Relaxed point defects in NaLiAl3SbTe4 (Pm)

Each is one defect in a periodic cell, named by the atoms that it adds and removes. Nearby atoms may have rearranged, and its site needn't be the most stable one. Unless it was free, the lattice is the bulk crystal's, which may come from another functional.

Sb in place of one Na atom (Al24Li8Na7Sb9Te32, charge +1, atomic moments summing to 0.5 μB), relaxed in r2SCAN+rVV10:
80
Lattice="0.0167 8.5048 -7.148 0.0167 -8.5048 -7.148 -19.962 0 -0.058" pbc="T T T"
Al -16.987 -0.021 -11.731
Li -9.378 -0.004 -11.652
Al -5.388 -2.136 -11.584
Al -5.413 2.122 -11.595
Al -13.23 -2.132 -11.521
Al -13.226 2.119 -11.53
Na -0.96 -0.006 -11.295
Te -18.427 2.119 -11.044
Te -18.445 -2.121 -10.93
Te -6.757 -0.012 -10.795
Te -10.764 -2.124 -10.688
Sb -14.565 -0.002 -10.652
Te -10.763 2.122 -10.686
Te -3.001 2.122 -10.669
Sb -14.562 4.242 -10.654
Sb -14.533 -4.254 -10.61
Te -2.982 -2.162 -10.647
Al -10.701 -6.384 -8.074
Li -6.711 -4.244 -8.065
Al -2.944 -2.158 -8.052
Al -10.713 -2.116 -8.073
Li -6.691 0.018 -8.056
Al -10.703 2.122 -8.076
Al -2.898 2.121 -8.08
Li -6.69 4.227 -8.055
Al -10.713 6.36 -8.073
Al -2.941 6.404 -8.056
Al -2.947 -6.384 -8.031
Al -14.426 0.015 -7.992
Al -14.426 4.227 -7.994
Al -14.46 -4.262 -7.935
Na -19.137 -2.195 -7.895
Na -19.137 6.439 -7.886
Na -19.031 -6.383 -7.662
Sb -18.667 2.122 -7.546
Te -1.458 4.268 -7.357
Te -1.459 -0.023 -7.35
Te -1.507 -4.268 -7.248
Te -16.938 -4.195 -7.167
Te -9.385 -4.246 -7.237
Te -9.373 0.002 -7.233
Te -9.373 4.242 -7.233
Te -16.937 8.441 -7.171
Sb -13.155 -6.383 -7.051
Te -5.359 -6.385 -7.073
Sb -13.179 -2.124 -7.05
Te -5.338 -2.121 -7.063
Te -16.944 -0.114 -7.081
Te -5.283 2.122 -7.059
Te -16.942 4.358 -7.081
Sb -13.18 6.364 -7.052
Te -5.332 6.363 -7.062
Sb -13.166 2.122 -7.039
Al -17.004 -4.244 -4.58
Li -9.395 -4.256 -4.504
Li -9.392 -0.007 -4.496
Li -9.392 4.253 -4.497
Al -13.245 -2.133 -4.372
Al -5.406 -2.127 -4.437
Al -17.01 -0.006 -4.405
Al -13.245 2.122 -4.36
Al -5.385 2.121 -4.432
Al -17.015 4.246 -4.406
Na -0.955 0.02 -4.277
Na -0.956 4.226 -4.283
Na -0.974 -4.253 -4.144
Te -18.455 -2.141 -3.773
Te -6.767 0.002 -3.653
Te -6.769 4.24 -3.654
Te -6.776 -4.25 -3.646
Te -18.412 2.119 -3.643
Te -10.78 -2.135 -3.539
Te -2.999 -2.098 -3.503
Sb -14.544 -0.008 -3.463
Te -10.774 2.123 -3.543
Te -2.986 2.123 -3.477
Li -6.725 -0.021 -0.917
Al -14.475 0 -0.788
Te -9.398 -0.015 -0.09
Te -1.522 0.007 -0.103

Sb in place of one Na atom (Al24Li8Na7Sb9Te32, charge -1, atomic moments summing to 0.4 μB), relaxed in r2SCAN+rVV10:
80
Lattice="0.0167 8.5048 -7.148 0.0167 -8.5048 -7.148 -19.962 0 -0.058" pbc="T T T"
Al -16.94 -0.028 -11.728
Li -9.339 0.01 -11.65
Al -13.215 -2.101 -11.529
Al -5.36 -2.087 -11.521
Na -0.893 -0.119 -11.539
Al -13.236 2.138 -11.522
Al -5.344 2.156 -11.541
Te -18.357 2.171 -11.144
Te -18.349 -2.157 -10.947
Sb -14.528 -4.236 -10.665
Te -10.728 -2.114 -10.699
Te -6.729 0.039 -10.738
Te -10.748 2.123 -10.704
Sb -14.532 0.011 -10.606
Te -2.922 2.072 -10.646
Sb -14.505 4.279 -10.605
Te -2.965 -2.13 -10.527
Sb -0.027 0.985 -8.637
Al -10.737 -6.373 -8.073
Li -6.758 -4.332 -8.101
Al -10.693 -2.101 -8.082
Al -10.708 2.125 -8.085
Al -10.707 6.372 -8.078
Al -2.931 -6.348 -8.027
Al -14.456 -4.223 -7.986
Li -6.603 0.132 -7.997
Al -2.506 2.164 -8.042
Li -6.639 4.253 -7.998
Al -3.016 6.435 -8.009
Al -3.034 -2.222 -7.926
Al -14.503 0.015 -7.915
Al -14.514 4.27 -7.914
Na -19.134 -2.061 -7.828
Na -18.883 6.22 -7.787
Na -18.929 -6.335 -7.635
Te -9.333 0.019 -7.255
Te -9.355 4.248 -7.252
Te -9.387 -4.253 -7.237
Te -1.52 -4.276 -7.179
Te -16.91 -4.131 -7.175
Te -16.972 3.988 -7.194
Te -1.477 4.488 -7.245
Te -16.91 8.436 -7.173
Sb -13.187 -6.36 -7.06
Te -5.494 -2.178 -7.071
Sb -13.145 -2.108 -7.069
Te -16.976 0.034 -7.145
Sb -13.153 2.146 -7.071
Te -5.087 2.213 -7.126
Sb -13.161 6.387 -7.062
Te -5.33 -6.372 -7.029
Te -5.405 6.471 -7.003
Te -1.859 -0.211 -6.68
Al -16.921 -4.169 -4.586
Al -17.021 0.051 -4.559
Al -16.977 4.224 -4.62
Li -9.387 -4.255 -4.5
Li -9.393 0.022 -4.522
Al -5.344 2.166 -4.532
Li -9.384 4.257 -4.517
Al -13.23 -2.11 -4.391
Al -5.466 -2.116 -4.446
Al -13.236 2.139 -4.398
Na -0.866 4.249 -4.218
Na -0.917 -4.217 -3.993
Te -18.392 -2.107 -3.749
Te -6.762 0.069 -3.694
Te -6.75 4.257 -3.681
Te -6.777 -4.248 -3.597
Na -0.866 0.009 -3.636
Te -18.374 2.153 -3.632
Te -10.748 -2.112 -3.549
Te -3.085 -2.133 -3.466
Sb -14.561 0.015 -3.513
Te -10.763 2.137 -3.542
Te -2.991 2.186 -3.469
Li -6.748 0.065 -0.949
Al -14.469 0.006 -0.836
Te -1.468 0.033 -0.277
Te -9.394 0.01 -0.094

Sb in place of one Na atom (Al24Li8Na7Sb9Te32, charge +3, atomic moments summing to 0.6 μB), loosely relaxed in r2SCAN+rVV10:
80
Lattice="0.0167 8.5048 -7.148 0.0167 -8.5048 -7.148 -19.962 0 -0.058" pbc="T T T"
Te -1.49 0.031 -14.26
Te -16.98 0.039 -14.172
Al -5.459 -2.188 -11.592
Al -16.938 -0.068 -11.575
Li -9.345 -0.013 -11.602
Al -13.192 2.12 -11.557
Al -5.43 2.122 -11.618
Al -13.192 -2.155 -11.502
Na -1.119 -0.247 -11.089
Te -18.451 -2.16 -10.908
Te -2.987 2.109 -10.775
Te -10.737 -2.143 -10.67
Te -6.699 -0.029 -10.746
Te -18.359 2.124 -10.673
Te -10.747 2.124 -10.681
Sb -14.55 -4.248 -10.582
Te -3.067 -2.628 -10.602
Sb -14.486 -0.006 -10.632
Sb -14.483 4.249 -10.637
Al -2.902 2.118 -8.189
Al -10.688 -6.384 -8.051
Li -6.755 -4.218 -8.076
Al -10.704 -2.149 -8.06
Al -10.703 2.123 -8.073
Al -10.705 6.391 -8.062
Na -19.09 -6.394 -8.038
Al -2.956 -2.248 -8
Al -14.319 0.007 -7.992
Li -6.714 0.039 -8.01
Al -14.327 4.235 -7.993
Li -6.714 4.2 -8.011
Al -2.956 6.49 -8.005
Al -2.972 -6.384 -7.87
Al -14.513 -4.273 -7.891
Na -19.114 -2.31 -7.859
Na -19.131 6.554 -7.904
Sb -18.429 2.122 -7.744
Te -1.424 -0.065 -7.604
Te -1.427 4.303 -7.605
Te -9.38 -4.257 -7.193
Te -16.877 -0.214 -7.203
Te -9.389 -0.007 -7.24
Te -9.388 4.251 -7.24
Te -16.885 4.465 -7.201
Sb -13.16 -6.383 -7.067
Te -5.424 -6.384 -7.092
Te -1.503 -4.294 -7.119
Te -5.346 -2.111 -7.051
Te -5.227 2.121 -7.055
Te -5.346 6.352 -7.057
Te -16.993 -4.329 -7.032
Sb -13.174 -2.157 -7.029
Sb -13.15 2.124 -6.985
Sb -13.174 6.393 -7.028
Na -0.853 0.086 -4.596
Na -0.839 4.189 -4.598
Li -9.362 -4.246 -4.457
Al -16.96 -0.054 -4.516
Li -9.463 0.021 -4.535
Li -9.462 4.225 -4.536
Al -16.962 4.302 -4.512
Al -16.953 -4.194 -4.436
Al -13.21 -2.106 -4.355
Al -5.469 -2.074 -4.438
Al -5.464 2.123 -4.444
Al -13.256 2.119 -4.305
Te -18.429 2.123 -4.011
Na -1.171 -4.019 -3.946
Te -18.48 -2.1 -3.793
Te -6.853 0.034 -3.665
Te -6.853 4.211 -3.664
Te -6.718 -4.234 -3.598
Te -10.756 -2.119 -3.524
Te -3.077 -1.626 -3.454
Te -10.789 2.124 -3.511
Sb -14.57 -0.016 -3.427
Te -3.013 2.14 -3.396
Li -6.774 -0.045 -0.929
Al -14.531 0.008 -0.735
Te -9.4 -0.006 -0.042

Sb in place of one Li atom (Al24Li7Na8Sb9Te32, charge -2), loosely relaxed in r2SCAN+rVV10:
80
Lattice="0.0167 8.5048 -7.148 0.0167 -8.5048 -7.148 -19.962 0 -0.058" pbc="T T T"
Te -16.905 -0.024 -14.274
Al -16.911 -0.007 -11.673
Al -5.367 -2.049 -11.581
Al -5.337 2.131 -11.621
Al -13.159 -2.144 -11.505
Li -9.289 0.019 -11.503
Al -13.213 2.134 -11.513
Na -0.877 0.021 -11.293
Te -18.375 2.126 -10.945
Te -18.368 -2.098 -10.836
Te -2.926 -2.127 -10.69
Te -6.638 0.06 -10.706
Te -10.724 2.23 -10.721
Te -2.929 2.16 -10.655
Sb -14.558 4.281 -10.655
Sb -14.52 -4.262 -10.634
Te -10.696 -2.12 -10.632
Sb -14.476 -0.014 -10.603
Al -2.879 -6.355 -8.103
Li -6.664 -4.206 -8.07
Al -2.818 -2.127 -8.09
Al -10.93 2.505 -8.144
Li -6.595 4.13 -8.06
Al -10.717 6.345 -8.06
Al -2.912 6.388 -8.055
Al -10.751 -6.538 -8.04
Al -14.458 -4.258 -7.952
Al -10.282 -2.272 -7.995
Al -2.946 2.154 -8.046
Al -14.704 4.386 -7.981
Na -19.093 6.491 -7.975
Na -18.983 -6.428 -7.871
Al -14.288 -0.051 -7.914
Na -18.947 2.063 -7.86
Na -18.94 -2.083 -7.735
Te -1.364 -4.271 -7.36
Te -1.382 0.03 -7.378
Sb -8.175 -0.881 -7.266
Te -1.455 4.266 -7.309
Te -9.273 -4.612 -7.236
Te -16.945 -4.286 -7.194
Te -16.81 -0.012 -7.174
Te -9.292 4.313 -7.235
Te -5.263 -6.339 -7.102
Sb -12.971 -2.252 -7.121
Te -5.18 -2.127 -7.079
Te -5.329 1.911 -7.104
Sb -13.388 2.33 -7.094
Te -17.141 4.362 -7.127
Te -5.313 6.342 -7.073
Te -9.419 8.402 -7.137
Sb -13.198 -6.401 -7.04
Sb -13.185 6.354 -7.049
Te -10.627 0.383 -6.811
Al -16.98 -4.252 -4.611
Li -9.305 -4.128 -4.594
Li -9.136 -0.11 -4.576
Al -16.931 0.007 -4.595
Al -13.205 -2.134 -4.455
Al -5.352 -2.088 -4.472
Al -5.334 2.162 -4.502
Li -9.401 4.23 -4.463
Al -16.985 4.278 -4.531
Al -13.198 2.142 -4.415
Na -0.91 -4.249 -4.254
Na -0.911 0.017 -4.306
Na -0.846 4.295 -4.23
Te -18.425 -2.109 -3.867
Te -18.403 2.107 -3.806
Te -6.694 -4.222 -3.661
Te -6.705 4.281 -3.676
Te -2.911 2.166 -3.551
Te -10.759 -2.098 -3.515
Te -2.932 -2.103 -3.503
Sb -14.513 -0.004 -3.508
Te -6.61 0.054 -3.523
Te -10.749 2.059 -3.485
Al -14.471 -0.014 -0.81
Li -6.743 0.015 -0.795
Te -1.5 0.019 -0.119

Sb in place of one Li atom (Al24Li7Na8Sb9Te32, charge -4), relaxed in r2SCAN+rVV10:
80
Lattice="0.0167 8.5048 -7.148 0.0167 -8.5048 -7.148 -19.962 0 -0.058" pbc="T T T"
Al -16.987 -0.004 -11.77
Al -5.924 -1.966 -11.701
Al -13.26 2.101 -11.579
Al -13.176 -2.136 -11.499
Na -1.17 -0.054 -11.383
Al -5.396 2.194 -11.379
Te -18.521 -2.119 -11.088
Te -18.425 2.117 -10.975
Te -10.822 1.699 -10.941
Te -10.739 -2.18 -10.65
Sb -14.605 -4.234 -10.649
Te -3.318 -2.045 -10.621
Sb -14.607 -0.031 -10.648
Sb -14.502 4.268 -10.626
Te -6.756 -4.321 -10.467
Te -6.853 0.279 -10.506
Te -2.945 2.245 -10.522
Al -10.927 1.806 -8.346
Al -10.85 -6.082 -8.215
Al -10.791 -2.148 -8.08
Al -3.044 -2.06 -8.065
Al -2.559 6.425 -8.115
Al -14.611 -4.217 -7.956
Na -19.143 -2.097 -8.027
Al -14.619 -0.043 -7.959
Al -2.903 -6.368 -7.944
Na -18.92 -6.32 -7.894
Na -18.937 2.119 -7.894
Al -2.893 2.207 -7.93
Al -14.339 4.322 -7.94
Li -6.726 4.439 -7.886
Li -6.744 -4.324 -7.753
Li -6.799 0.168 -7.814
Al -10.2 6.386 -7.73
Na -18.878 6.411 -7.65
Te -9.489 3.713 -7.541
Te -9.538 -8.047 -7.366
Te -1.506 -4.167 -7.317
Te -1.493 0.019 -7.281
Te -1.193 4.201 -7.321
Te -16.824 -8.457 -7.202
Te -16.85 4.248 -7.197
Sb -13.276 -6.288 -7.109
Te -17.065 -4.134 -7.092
Te -9.474 -4.148 -7.088
Te -17.071 -0.075 -7.093
Te -9.536 -0.088 -7.137
Sb -13.295 2.046 -7.127
Te -4.854 6.406 -7.106
Sb -13.249 -2.128 -7.043
Sb -12.906 6.365 -7.02
Te -5.269 -6.469 -6.88
Te -5.38 -2.06 -6.943
Te -5.268 2.264 -6.882
Sb -7.987 6.233 -6.212
Li -9.236 4.253 -4.793
Al -17.011 4.263 -4.618
Al -16.976 -4.225 -4.491
Al -16.982 -0.025 -4.492
Al -13.305 2.144 -4.458
Al -13.142 -2.128 -4.354
Li -9.47 -0.012 -4.356
Li -9.515 -4.443 -4.279
Na -0.865 -4.25 -4.255
Al -5.346 -2.051 -4.307
Na -0.861 0.07 -4.215
Al -5.421 2.185 -4.241
Na -1.213 4.421 -4.209
Te -18.44 2.143 -3.82
Te -10.85 2.268 -3.684
Te -18.424 -2.125 -3.642
Te -2.84 -2.084 -3.579
Te -6.738 -4.136 -3.543
Sb -14.523 -0.016 -3.477
Te -6.741 0.022 -3.485
Te -10.731 -2.193 -3.357
Te -2.969 2.097 -3.391
Al -14.322 -0.063 -0.785
Li -6.856 -0.197 -0.645
Te -1.201 0.147 -0.195

Sb in place of one Li atom (Al24Li7Na8Sb9Te32, charge +1, atomic moments summing to 0.4 μB), loosely relaxed in r2SCAN+rVV10:
80
Lattice="0.0167 8.5048 -7.148 0.0167 -8.5048 -7.148 -19.962 0 -0.058" pbc="T T T"
Te -16.927 -0.001 -14.265
Sb -8.962 -0.015 -11.796
Al -17.027 0 -11.677
Al -5.215 -2.257 -11.612
Al -5.215 2.244 -11.612
Al -13.374 -2.135 -11.517
Al -13.373 2.141 -11.515
Na -0.856 -0.002 -11.37
Te -18.448 -2.13 -10.911
Te -18.449 2.129 -10.91
Sb -14.619 -4.271 -10.596
Te -10.917 -2.235 -10.627
Te -2.847 -2.177 -10.641
Sb -14.614 0.002 -10.588
Te -6.264 -0.006 -10.635
Te -10.915 2.23 -10.631
Te -2.848 2.172 -10.64
Sb -14.62 4.276 -10.595
Al -2.903 -6.378 -8.055
Al -10.772 -6.284 -8.092
Li -6.692 -4.243 -8.066
Li -6.692 4.236 -8.067
Al -10.77 6.29 -8.093
Al -2.902 6.372 -8.056
Al -10.772 -2.136 -8.011
Al -2.889 -2.141 -8.039
Al -10.773 2.14 -8.015
Al -2.888 2.135 -8.038
Al -14.517 -4.247 -7.923
Al -14.511 0.002 -7.913
Li -6.702 -0.004 -7.91
Al -14.517 4.253 -7.922
Na -19.013 -6.397 -7.82
Na -19.027 -2.127 -7.837
Na -19.027 2.123 -7.837
Na -19.014 6.395 -7.821
Te -1.473 -4.268 -7.266
Te -9.389 0.003 -7.288
Te -1.482 -0.004 -7.279
Te -1.471 4.262 -7.267
Te -9.357 -4.237 -7.234
Te -9.357 4.24 -7.237
Te -5.315 -6.361 -7.07
Te -16.974 -4.255 -7.12
Te -5.304 -2.146 -7.068
Te -16.972 -0.001 -7.122
Te -5.304 2.138 -7.069
Te -16.975 4.252 -7.121
Te -5.314 6.353 -7.07
Sb -13.196 -6.375 -7.037
Sb -13.212 -2.127 -7.019
Sb -13.213 2.133 -7.021
Sb -13.193 6.38 -7.038
Li -9.385 -4.274 -4.499
Al -17.054 -4.239 -4.532
Al -17.025 0 -4.536
Li -9.425 0.001 -4.538
Al -17.053 4.239 -4.533
Li -9.383 4.273 -4.503
Al -5.381 -2.125 -4.443
Al -13.299 2.132 -4.351
Al -5.381 2.114 -4.444
Al -13.3 -2.129 -4.35
Na -0.861 -4.193 -4.205
Na -0.918 -0.001 -4.202
Na -0.861 4.189 -4.206
Te -18.466 -2.108 -3.752
Te -18.466 2.108 -3.752
Te -6.743 -4.264 -3.652
Te -6.779 -0.005 -3.688
Te -6.744 4.251 -3.652
Te -10.802 -2.141 -3.551
Te -10.802 2.143 -3.55
Te -2.987 -2.122 -3.502
Sb -14.596 0.002 -3.457
Te -2.988 2.119 -3.5
Li -6.577 -0.004 -0.969
Al -14.511 0.002 -0.791
Te -9.343 0.004 -0.389
Te -1.508 -0.003 -0.141

Sb in place of one Li atom (Al24Li7Na8Sb9Te32, charge -1, atomic moments summing to 0.4 μB), loosely relaxed in r2SCAN+rVV10:
80
Lattice="0.0167 8.5048 -7.148 0.0167 -8.5048 -7.148 -19.962 0 -0.058" pbc="T T T"
Te -16.901 -0.017 -14.275
Al -16.947 0.012 -11.679
Al -5.321 -2.189 -11.625
Li -9.31 0.025 -11.638
Al -5.303 2.082 -11.611
Al -13.211 -2.112 -11.512
Al -13.221 2.151 -11.466
Na -0.852 -0.001 -11.359
Te -18.405 -2.086 -10.865
Te -6.65 -0.055 -10.861
Te -18.386 2.149 -10.939
Te -10.728 -2.076 -10.71
Te -2.91 -2.142 -10.691
Te -2.906 2.122 -10.66
Sb -14.542 4.315 -10.652
Sb -14.575 -4.212 -10.616
Sb -14.52 0.013 -10.6
Te -10.739 2.129 -10.592
Al -2.884 -6.399 -8.102
Li -6.672 -4.31 -8.066
Al -2.821 -2.167 -8.089
Al -10.321 -2.117 -8.092
Li -6.601 4.062 -8.063
Al -2.896 6.337 -8.087
Al -10.766 -6.372 -7.964
Al -2.888 2.118 -8.05
Al -10.871 2.427 -7.999
Al -14.644 4.391 -7.978
Al -10.726 6.399 -8.049
Na -18.976 -6.42 -7.873
Al -14.463 -4.203 -7.936
Sb -8.058 -0.612 -7.872
Al -14.325 -0.015 -7.92
Na -18.947 2.062 -7.853
Na -19.053 6.463 -7.945
Na -18.942 -2.098 -7.757
Te -1.384 -4.311 -7.357
Te -1.385 -0.021 -7.358
Te -1.426 4.241 -7.322
Te -9.295 -4.397 -7.153
Te -16.94 -4.274 -7.171
Te -16.818 -0.012 -7.152
Te -9.288 4.359 -7.236
Te -5.269 -6.438 -7.093
Sb -12.972 -2.18 -7.14
Te -5.208 -2.203 -7.117
Te -5.273 1.891 -7.123
Sb -13.346 2.318 -7.066
Te -17.085 4.332 -7.138
Te -5.297 6.261 -7.11
Sb -13.212 -6.348 -6.993
Sb -13.182 6.394 -7.043
Te -10.343 0.35 -6.555
Al -16.979 -4.235 -4.59
Al -16.942 0.016 -4.573
Al -5.343 -2.184 -4.501
Al -13.206 -2.097 -4.467
Al -5.338 2.082 -4.525
Al -17.019 4.295 -4.542
Li -9.363 4.296 -4.501
Li -9.352 -4.263 -4.444
Al -13.281 2.19 -4.384
Na -0.888 -4.267 -4.255
Na -0.911 0 -4.275
Na -0.862 4.255 -4.229
Li -9.354 0.125 -4.028
Te -18.425 -2.099 -3.844
Te -18.417 2.119 -3.808
Te -6.691 -4.302 -3.66
Te -6.706 4.194 -3.678
Te -6.662 -0.047 -3.647
Te -10.76 -2.134 -3.505
Te -2.94 -2.14 -3.538
Sb -14.521 0.016 -3.487
Te -2.94 2.129 -3.549
Te -10.849 2.286 -3.409
Li -6.691 -0.072 -0.888
Al -14.467 0.029 -0.794
Te -1.492 -0.029 -0.166
Te -9.402 0.005 -0.096

Sb in place of one Li atom (Al24Li7Na8Sb9Te32, charge -3, atomic moments summing to 0.5 μB), loosely relaxed in r2SCAN+rVV10:
80
Lattice="0.0167 8.5048 -7.148 0.0167 -8.5048 -7.148 -19.962 0 -0.058" pbc="T T T"
Al -5.834 -2.051 -11.722
Al -16.988 0.012 -11.742
Al -13.214 -2.134 -11.471
Al -13.229 2.108 -11.527
Al -5.367 2.161 -11.443
Na -1.106 -0.058 -11.321
Te -18.5 -2.115 -11.062
Te -18.44 2.122 -10.957
Te -10.769 1.753 -10.879
Te -3.269 -2.081 -10.659
Te -6.775 -4.354 -10.599
Sb -14.612 -4.243 -10.622
Te -10.804 -2.132 -10.566
Sb -14.605 -0.014 -10.623
Te -6.818 0.199 -10.617
Te -2.926 2.238 -10.569
Sb -14.509 4.257 -10.595
Al -10.836 1.797 -8.28
Al -10.88 -6.051 -8.187
Al -3.016 -2.09 -8.1
Al -2.611 6.398 -8.075
Al -2.909 -6.382 -7.987
Na -19.087 -2.087 -8.001
Al -10.798 -2.137 -8.003
Al -2.9 2.188 -7.974
Na -18.929 -6.355 -7.872
Li -6.744 -4.302 -7.865
Al -14.6 -4.214 -7.931
Al -14.583 -0.03 -7.939
Li -6.744 0.105 -7.904
Na -18.939 2.139 -7.876
Al -14.325 4.312 -7.916
Li -6.802 4.488 -7.926
Al -10.278 6.407 -7.809
Na -18.888 6.397 -7.647
Te -9.503 -8.036 -7.457
Te -9.495 3.799 -7.463
Te -1.487 -4.196 -7.358
Te -1.491 0.003 -7.323
Te -1.252 4.201 -7.277
Te -16.832 -8.47 -7.174
Te -16.831 4.246 -7.17
Sb -13.273 -6.287 -7.06
Te -17.054 -4.154 -7.08
Te -9.448 -4.156 -7.098
Te -9.449 -0.098 -7.111
Te -17.034 -0.04 -7.078
Sb -13.23 2.052 -7.109
Te -4.967 6.418 -7.12
Sb -13.252 -2.125 -6.999
Te -5.354 -2.091 -6.981
Te -5.297 2.255 -6.964
Sb -12.925 6.381 -6.996
Te -5.285 -6.44 -6.946
Sb -8.178 6.459 -6.096
Li -9.384 4.335 -4.701
Al -17.016 4.254 -4.592
Al -16.981 -4.229 -4.478
Al -16.987 -0.019 -4.477
Al -13.307 2.145 -4.439
Li -9.486 -4.419 -4.315
Na -0.855 -4.232 -4.291
Al -13.174 -2.131 -4.32
Al -5.337 -2.096 -4.344
Li -9.46 0.012 -4.333
Na -0.862 0.041 -4.251
Al -5.404 2.135 -4.325
Na -1.129 4.38 -4.136
Te -18.453 2.139 -3.801
Te -10.858 2.274 -3.651
Te -6.73 -4.183 -3.568
Te -18.424 -2.124 -3.637
Te -6.732 -0.01 -3.552
Te -2.858 -2.098 -3.541
Sb -14.53 -0.009 -3.455
Te -10.732 -2.189 -3.392
Te -2.97 2.083 -3.438
Al -14.338 -0.047 -0.766
Li -6.835 -0.149 -0.743
Te -1.272 0.107 -0.159

Na in place of one Te atom (Al24Li8Na9Sb8Te31, charge +1), relaxed in r2SCAN+rVV10:
80
Lattice="0.0167 8.5048 -7.148 0.0167 -8.5048 -7.148 -19.962 0 -0.058" pbc="T T T"
Te -16.877 -0.001 -14.196
Li -8.642 -1.269 -12.164
Na -9.377 2.143 -11.692
Al -5.321 2.13 -11.652
Al -5.376 -2.129 -11.618
Al -16.945 0.04 -11.61
Al -13.295 -2.123 -11.45
Na -0.887 -0.026 -11.35
Te -18.439 2.126 -10.862
Al -12.854 2.124 -10.932
Te -18.382 -2.084 -10.801
Te -6.727 0.044 -10.78
Te -2.999 -2.142 -10.66
Te -10.791 -1.952 -10.697
Te -2.953 2.126 -10.666
Sb -14.52 -4.283 -10.476
Sb -14.518 0.037 -10.505
Sb -14.517 4.212 -10.507
Al -11.15 2.126 -8.567
Li -6.72 -4.248 -8.19
Al -2.976 -6.38 -8.096
Al -10.772 -2.081 -8.077
Al -2.962 -2.116 -8.057
Al -2.964 2.127 -8.054
Al -10.772 6.331 -8.08
Al -2.96 6.371 -8.054
Al -10.794 -6.381 -8.017
Li -6.846 0.001 -8.014
Li -6.846 4.258 -8.014
Al -14.4 -4.329 -7.757
Al -14.589 -0.029 -7.842
Na -19.016 2.125 -7.785
Al -14.595 4.28 -7.843
Na -18.98 -6.38 -7.657
Na -19.019 -2.159 -7.742
Na -19.02 6.413 -7.741
Te -9.568 0.169 -7.428
Te -9.571 4.081 -7.428
Te -1.545 -4.259 -7.319
Te -9.364 -4.236 -7.299
Te -1.548 0.001 -7.266
Te -1.548 4.252 -7.263
Te -5.392 -6.374 -7.119
Te -5.391 -2.134 -7.096
Te -5.403 2.13 -7.144
Te -5.39 6.39 -7.098
Te -16.894 -4.252 -7.048
Sb -13.193 -2.113 -6.981
Te -17.02 -0.02 -6.975
Sb -13.305 2.128 -7.002
Te -17.025 4.272 -6.971
Sb -13.192 6.359 -6.98
Sb -13.045 -6.379 -6.657
Li -8.639 -2.96 -5.031
Li -9.664 0.008 -4.624
Li -9.65 4.238 -4.629
Al -16.964 -4.291 -4.462
Al -5.391 -2.118 -4.468
Al -5.517 2.128 -4.529
Al -16.996 0 -4.38
Al -17 4.251 -4.377
Al -13.313 -2.128 -4.302
Al -13.285 2.128 -4.335
Na -0.903 -4.227 -4.205
Na -0.913 0.037 -4.138
Na -0.912 4.215 -4.136
Te -6.913 -0.044 -3.786
Te -6.91 4.3 -3.783
Te -18.401 -2.165 -3.652
Te -6.744 -4.289 -3.628
Te -10.807 -2.316 -3.554
Te -18.443 2.123 -3.598
Te -3.014 -2.11 -3.509
Te -10.815 2.127 -3.471
Te -3.126 2.126 -3.544
Sb -14.537 0.035 -3.325
Li -6.734 0.001 -1.044
Al -14.416 0.073 -0.606
Te -9.377 -0.02 -0.154
Te -1.559 0.008 -0.166

Na in place of one Te atom (Al24Li8Na9Sb8Te31, charge +3), relaxed in r2SCAN+rVV10:
80
Lattice="0.0167 8.5048 -7.148 0.0167 -8.5048 -7.148 -19.962 0 -0.058" pbc="T T T"
Te -16.9 0.001 -14.273
Al -17.033 0.001 -11.688
Al -5.361 -2.169 -11.636
Al -5.363 2.17 -11.636
Al -13.331 -2.137 -11.428
Na -0.966 0.003 -11.4
Al -13.33 2.134 -11.43
Te -6.806 0 -11.079
Te -18.482 -2.114 -10.955
Te -18.483 2.115 -10.957
Te -10.823 -2.175 -10.688
Te -10.821 2.168 -10.689
Sb -14.635 -4.269 -10.58
Te -3.007 -2.143 -10.63
Sb -14.621 -0.001 -10.572
Te -3.01 2.147 -10.629
Sb -14.635 4.265 -10.58
Li -9.363 -0.003 -10.203
Li -6.664 -0.002 -8.258
Al -11.106 -5.718 -8.206
Al -11.106 5.714 -8.205
Li -6.645 -4.223 -8.146
Al -10.792 -2.11 -8.067
Al -10.791 2.105 -8.068
Li -6.645 4.22 -8.147
Al -2.849 -6.257 -8.032
Al -2.966 -2.098 -8.027
Al -2.966 2.099 -8.026
Al -2.849 6.26 -8.033
Al -14.586 -4.241 -7.905
Na -19.038 -2.071 -7.905
Al -14.536 -0.002 -7.897
Na -19.038 2.071 -7.906
Al -14.587 4.238 -7.905
Na -19.002 -6.399 -7.743
Na -19.001 6.401 -7.745
Te -1.466 -4.179 -7.26
Te -9.359 -0.003 -7.293
Te -1.53 0 -7.267
Te -1.466 4.181 -7.262
Te -9.324 -4.173 -7.219
Te -9.325 4.169 -7.218
Te -5.284 -6.328 -7.119
Te -17.023 -4.203 -7.106
Te -5.393 -2.091 -7.072
Te -16.984 0 -7.096
Te -5.393 2.088 -7.072
Te -17.023 4.205 -7.105
Te -5.283 6.324 -7.119
Sb -13.274 -6.384 -6.969
Sb -13.216 -2.138 -7.026
Sb -13.216 2.134 -7.028
Sb -13.275 6.381 -6.967
Al -17.09 -4.235 -4.518
Li -9.466 -4.224 -4.486
Al -5.492 -2.147 -4.454
Al -17.097 0.001 -4.51
Li -9.353 -0.004 -4.508
Al -5.493 2.147 -4.454
Al -17.09 4.235 -4.517
Li -9.465 4.22 -4.484
Al -13.346 -2.133 -4.36
Al -13.344 2.129 -4.36
Na -0.935 -4.224 -4.151
Na -0.919 0.004 -4.192
Na -0.931 4.23 -4.155
Te -6.844 -4.279 -3.704
Te -18.491 -2.121 -3.693
Te -18.493 2.122 -3.691
Te -6.843 4.28 -3.704
Te -10.834 -2.091 -3.485
Te -3.078 -2.098 -3.493
Sb -14.636 -0.001 -3.492
Te -6.82 0 -3.516
Te -10.832 2.086 -3.484
Te -3.078 2.103 -3.493
Li -4.459 0.002 -1.999
Al -14.516 -0.001 -0.849
Te -1.534 0.001 -0.207
Na -7.441 -0.005 -0.116
